Relaxed structures: In0.5Ga0.5P/In0.4375Ga0.5625P on GaAs(001)

Each layer is strained to the substrate's lattice, and an alloy is one quasirandom cell.

A superlattice of the two layers (Ga26In22P48), relaxed in r2SCAN:
96
Lattice="7.9917 0 0 0 7.9917 0 0 0 33.823" pbc="T T T"
Ga 7.952 4.036 0.601
Ga 4.022 4.026 0.656
Ga 4.031 7.955 0.681
In 7.957 7.96 0.67
P 1.982 3.999 1.884
P 2.106 0.002 2.02
P 5.997 4.099 1.998
P 5.884 7.885 2.134
In 2.037 2.045 3.49
In 5.96 2.037 3.494
Ga 5.955 5.948 3.483
In 2.027 5.951 3.488
P 7.877 5.986 4.841
P 0.004 1.991 4.964
P 4.103 5.881 4.959
P 3.998 2.111 5.082
Ga 4.036 4.035 6.44
In 7.957 4.029 6.431
In 7.947 7.945 6.434
In 4.029 7.956 6.436
P 2.103 4.104 7.798
P 5.891 3.999 7.911
P 1.991 7.878 7.917
P 5.99 0.003 8.031
In 2.025 2.032 9.267
Ga 5.957 2.038 9.286
Ga 2.031 5.951 9.262
Ga 5.965 5.959 9.273
P 0.001 5.88 10.537
P 7.882 2.115 10.643
P 3.999 5.985 10.627
P 4.098 1.998 10.733
Ga 4.023 4.026 11.994
Ga 7.952 4.034 12.016
Ga 4.033 7.953 11.989
In 7.958 7.96 11.994
P 2.113 0.002 13.331
P 2.011 3.999 13.262
P 5.964 4.103 13.378
P 5.88 7.886 13.446
In 2.072 2.018 14.835
In 5.934 2.014 14.838
In 2.06 5.978 14.834
Ga 5.933 5.979 14.833
P 7.885 5.993 16.14
P 0.008 1.996 16.258
P 4.107 5.984 16.36
P 4.004 2.001 16.479
Ga 4.036 4.027 17.734
In 7.957 4.032 17.717
In 7.958 7.952 17.718
Ga 4.037 7.955 17.753
P 2.103 4.104 19.076
P 2.09 7.884 19.104
P 5.908 0 19.217
P 5.891 3.996 19.189
In 2.044 2.014 20.507
Ga 5.941 2.016 20.524
Ga 2.052 5.977 20.495
Ga 5.948 5.977 20.509
P 0.003 5.908 21.752
P 7.884 2.094 21.862
P 4 5.993 21.882
P 4.1 1.995 21.991
Ga 4.023 4.029 23.239
Ga 7.952 4.038 23.218
Ga 4.034 7.955 23.246
In 7.959 7.961 23.242
P 2.002 4 24.49
P 2.111 0.002 24.581
P 5.976 4.106 24.606
P 5.884 7.889 24.696
In 2.067 2.025 26.075
In 5.94 2.023 26.077
In 2.055 5.972 26.073
Ga 5.939 5.978 26.071
P 7.884 5.99 27.385
P 0.008 2 27.504
P 4.107 5.977 27.593
P 4.004 2.008 27.713
Ga 4.034 4.028 28.977
In 7.954 4.034 28.967
Ga 4.035 7.954 28.978
In 7.957 7.952 28.959
P 2.104 4.104 30.322
P 2.094 7.882 30.337
P 5.885 3.996 30.436
P 5.901 7.991 30.45
In 2.047 2.007 31.744
Ga 2.054 5.982 31.735
Ga 5.935 2.009 31.762
Ga 5.942 5.983 31.751
P 0.002 5.918 32.983
P 7.883 2.082 33.09
P 3.998 5.996 33.13
P 4.099 1.989 33.237
